Relaxed crystal structures

Nd2MnGaO6 (P21/c), relaxed in r2SCAN:
{"group": "P2_1/c", "cell": {"a": 7.676, "b": 5.44, "c": 5.631, "beta": 89.64}, "sites": [["Nd", "4e", 0.2494, 0.9878, 0.0549], ["Mn", "2c", 0, 0.5, 0], ["Ga", "2d", 0.5, 0.5, 0], ["O", "4e", 0.2509, 0.084, 0.4809], ["O", "4e", 0.043, 0.7177, 0.3064], ["O", "4e", 0.4548, 0.7095, 0.2916]]}

Ni3Ga2TiO8 (R-3m), relaxed in r2SCAN:
{"group": "R-3m", "cell": {"a": 5.858, "c": 14.393}, "sites": [["Ni", "9d", 0.5, 0, 0.5], ["Ti", "3a", 0, 0, 0], ["Ga", "6c", 0, 0, 0.3699], ["O", "6c", 0, 0, 0.2421], ["O", "18h", 0.1587, 0.8413, 0.0796]]}
